Relaxed structures: KNbP2O8

In KNbP2O8, one P atom in 8 was replaced by Si or Ge. All runs used one cell of 48 atoms, in which the atoms and the lattice relaxed.

KNbP2O8 (C2/c), relaxed in HSE06:
{"group": "C2/c", "cell": {"a": 8.9, "b": 9.188, "c": 9.088, "beta": 112.73}, "sites": [["K", "4e", 0, 0.2396, 0.75], ["Nb", "4e", 0, 0.3449, 0.25], ["O", "8f", 0.1022, 0.3558, 0.4852], ["O", "8f", 0.1464, 0.4971, 0.2274], ["O", "8f", 0.1607, 0.1942, 0.2653], ["O", "8f", 0.1675, 0.0388, 0.9219], ["P", "8f", 0.2378, 0.4338, 0.628]]}

KNbP2O8 (C2/c), relaxed in PBEsol:
{"group": "C2/c", "cell": {"a": 8.946, "b": 9.2, "c": 9.08, "beta": 112.88}, "sites": [["K", "4e", 0, 0.2425, 0.75], ["Nb", "4e", 0, 0.3444, 0.25], ["O", "8f", 0.1029, 0.3558, 0.4861], ["O", "8f", 0.1474, 0.4966, 0.23], ["O", "8f", 0.1592, 0.1929, 0.2627], ["O", "8f", 0.1671, 0.0418, 0.9214], ["P", "8f", 0.239, 0.4354, 0.6294]]}

KNbP2O8 (C2/c), relaxed in r2SCAN:
{"group": "C2/c", "cell": {"a": 8.889, "b": 9.229, "c": 9.029, "beta": 112.53}, "sites": [["K", "4e", 0, 0.2415, 0.75], ["Nb", "4e", 0, 0.3438, 0.25], ["O", "8f", 0.103, 0.3551, 0.4874], ["O", "8f", 0.1483, 0.4956, 0.2293], ["O", "8f", 0.1601, 0.1926, 0.262], ["O", "8f", 0.1655, 0.0381, 0.9229], ["P", "8f", 0.2395, 0.4345, 0.6293]]}

KNbP2O8 (C2/c), relaxed in HSE12:
{"group": "C2/c", "cell": {"a": 8.876, "b": 9.169, "c": 9.069, "beta": 112.72}, "sites": [["K", "4e", 0, 0.2394, 0.75], ["Nb", "4e", 0, 0.345, 0.25], ["O", "8f", 0.1021, 0.3558, 0.4852], ["O", "8f", 0.1463, 0.4973, 0.2273], ["O", "8f", 0.1609, 0.1944, 0.2656], ["O", "8f", 0.1674, 0.0386, 0.9218], ["P", "8f", 0.2377, 0.4337, 0.628]]}

Ge substituting for P in KNbP2O8 (C2/c), 1 in 8, spin-polarized, relaxed in HSE06:
48
Lattice="8.8525 -0.0826 -0.176 0.0752 -9.3382 0.0671 -0.7536 -4.5925 -8.396" pbc="T T T"
O 7.106 -10.632 -8.447
O 2.686 -5.931 -8.285
O 1.901 -9.388 -7.793
O 6.304 -5.193 -7.772
P 5.359 -4.113 -7.44
P 0.836 -8.505 -7.317
K 2.731 -11.564 -6.99
O 6.013 -12.235 -6.582
Nb 7.253 -10.744 -6.461
O -0.264 -9.231 -6.465
O 4.181 -4.615 -6.55
O 1.325 -7.334 -6.389
O 5.802 -9.346 -6.3
O 4.107 -7.495 -6.291
Nb 2.767 -5.995 -6.261
O -0.12 -11.982 -6.16
K 7.208 -6.943 -6.071
O 1.403 -4.556 -6.119
P 4.574 -8.777 -5.499
P 0.241 -3.859 -5.327
O 3.536 -9.774 -5.237
O 8.001 -4.851 -5.145
O 7.269 -10.699 -4.538
O 3.02 -5.835 -4.418
O 5.198 -8.166 -4.182
O 0.905 -3.243 -4.061
O 0.135 -9.072 -3.387
P 7.925 -10.113 -3.245
O 5.024 -4.121 -3.118
Ge 3.684 -5.223 -2.899
O 8.249 -2.004 -2.452
O 6.745 -9.502 -2.439
Nb 5.363 -8.126 -2.228
K 0.994 -7.094 -2.164
O 6.88 -6.791 -2.218
O 2.273 -4.51 -2.157
O 4.099 -6.714 -2.094
O 8.333 -4.77 -2.117
Nb 0.871 -3.237 -2.081
O 4.037 -9.531 -1.969
O 2.082 -1.744 -1.916
P 7.208 -5.533 -1.37
O 5.978 -4.732 -1.091
K 5.741 -2.275 -1.082
P 2.78 -0.619 -1.098
O 2.015 -8.818 -0.636
O 5.546 -8.21 -0.239
O 0.797 -3.237 -0.082

Ge substituting for P in KNbP2O8 (C2/c), 1 in 8, spin-polarized, relaxed in PBEsol:
48
Lattice="8.8733 -0.0759 -0.1864 0.0692 -9.3575 0.1376 -0.7479 -4.5393 -8.3596" pbc="T T T"
O 7.152 -10.592 -8.396
O 2.715 -5.874 -8.245
O 1.914 -9.382 -7.764
O 6.322 -5.156 -7.805
P 5.386 -4.065 -7.433
P 0.861 -8.48 -7.257
K 2.703 -11.579 -6.964
O 6.062 -12.207 -6.506
O 4.226 -4.567 -6.504
Nb 7.299 -10.71 -6.383
O -0.236 -9.198 -6.372
O 4.154 -7.459 -6.277
O 1.374 -7.306 -6.331
O 5.845 -9.322 -6.244
Nb 2.813 -5.951 -6.215
O -0.094 -11.962 -6.095
K 7.197 -6.918 -6.135
O 1.438 -4.521 -6.087
P 4.58 -8.759 -5.477
O 3.528 -9.769 -5.26
P 0.238 -3.838 -5.322
O 8.001 -4.836 -5.196
O 7.325 -10.668 -4.462
O 3.073 -5.806 -4.363
O 5.162 -8.162 -4.123
O 0.862 -3.221 -4.025
O 0.168 -9.062 -3.229
P 7.95 -10.092 -3.135
O 5.106 -4.148 -2.934
Ge 3.726 -5.188 -2.821
O 6.736 -9.479 -2.365
O 8.23 -1.985 -2.404
Nb 5.327 -8.12 -2.173
O 6.843 -6.768 -2.203
K 1.047 -7.056 -2.078
O 8.318 -4.756 -2.123
O 2.259 -4.489 -2.122
O 4.048 -6.717 -1.999
Nb 0.849 -3.224 -2.046
O 4.009 -9.544 -1.923
O 2.039 -1.713 -1.883
P 7.224 -5.536 -1.341
K 5.717 -2.245 -1.145
P 2.775 -0.592 -1.076
O 5.994 -4.719 -0.96
O 2.028 -8.787 -0.517
O 5.526 -8.208 -0.179
O 0.781 -3.251 -0.042

Ge substituting for P in KNbP2O8 (C2/c), 1 in 8, spin-polarized, relaxed in r2SCAN:
48
Lattice="8.8307 -0.076 -0.1583 0.0682 -9.3822 0.0915 -0.7708 -4.5924 -8.3438" pbc="T T T"
O 7.092 -10.678 -8.394
O 2.653 -5.921 -8.23
O 1.905 -9.391 -7.736
O 6.287 -5.192 -7.736
P 5.341 -4.116 -7.382
P 0.828 -8.526 -7.242
K 2.686 -11.618 -6.963
O 5.986 -12.281 -6.497
O 4.176 -4.624 -6.477
Nb 7.225 -10.779 -6.389
O -0.262 -9.267 -6.387
O 5.77 -9.378 -6.261
O 4.097 -7.515 -6.272
O 1.305 -7.355 -6.305
Nb 2.754 -6.004 -6.202
O -0.121 -12.029 -6.122
O 1.384 -4.568 -6.08
K 7.161 -6.966 -6.02
P 4.538 -8.801 -5.47
P 0.217 -3.863 -5.301
O 3.49 -9.792 -5.21
O 7.941 -4.84 -5.109
O 7.234 -10.732 -4.461
O 3.007 -5.86 -4.344
O 5.16 -8.186 -4.149
O 0.883 -3.24 -4.037
O 0.152 -9.138 -3.32
P 7.896 -10.151 -3.163
O 5.065 -4.177 -3.032
Ge 3.695 -5.228 -2.836
O 6.718 -9.519 -2.371
O 8.187 -2.006 -2.388
Nb 5.32 -8.147 -2.189
K 1.021 -7.096 -2.187
O 6.842 -6.795 -2.219
O 8.29 -4.774 -2.104
O 2.275 -4.499 -2.114
Nb 0.855 -3.237 -2.051
O 4.044 -6.733 -2.012
O 3.991 -9.562 -1.949
O 2.041 -1.717 -1.894
P 7.189 -5.56 -1.35
K 5.694 -2.284 -1.085
P 2.75 -0.595 -1.083
O 5.956 -4.766 -1.005
O 1.991 -8.827 -0.583
O 5.515 -8.242 -0.194
O 0.78 -3.252 -0.044

Ge substituting for P in KNbP2O8 (C2/c), 1 in 8, spin-polarized, relaxed in HSE12:
48
Lattice="8.8483 -0.0824 -0.1796 0.0748 -9.3052 0.0474 -0.7497 -4.5938 -8.3877" pbc="T T T"
O 7.103 -10.612 -8.45
O 2.684 -5.922 -8.278
O 1.896 -9.368 -7.781
O 6.297 -5.203 -7.741
P 5.356 -4.12 -7.424
P 0.829 -8.487 -7.314
K 2.743 -11.534 -7
O 6.009 -12.21 -6.592
Nb 7.244 -10.72 -6.476
O -0.275 -9.204 -6.47
O 4.173 -4.612 -6.541
O 1.317 -7.317 -6.391
O 5.798 -9.321 -6.311
O 4.097 -7.481 -6.289
Nb 2.759 -5.988 -6.263
O -0.122 -11.946 -6.168
O 1.404 -4.545 -6.12
K 7.21 -6.941 -6.033
P 4.578 -8.758 -5.503
P 0.249 -3.852 -5.323
O 3.549 -9.758 -5.238
O 8.011 -4.844 -5.14
O 7.257 -10.674 -4.555
O 2.999 -5.834 -4.418
O 5.205 -8.145 -4.193
O 0.917 -3.239 -4.062
O 0.118 -9.045 -3.411
P 7.914 -10.09 -3.268
O 4.987 -4.083 -3.19
Ge 3.674 -5.211 -2.919
O 6.741 -9.486 -2.455
O 8.25 -2.009 -2.462
Nb 5.373 -8.102 -2.241
K 0.992 -7.074 -2.203
O 6.895 -6.782 -2.224
O 2.282 -4.498 -2.158
O 4.125 -6.682 -2.115
O 8.35 -4.766 -2.124
Nb 0.877 -3.231 -2.084
O 4.04 -9.497 -1.985
O 2.086 -1.74 -1.916
P 7.212 -5.516 -1.386
O 5.991 -4.714 -1.138
K 5.744 -2.272 -1.052
P 2.781 -0.615 -1.104
O 2.016 -8.783 -0.669
O 5.55 -8.192 -0.257
O 0.8 -3.221 -0.092
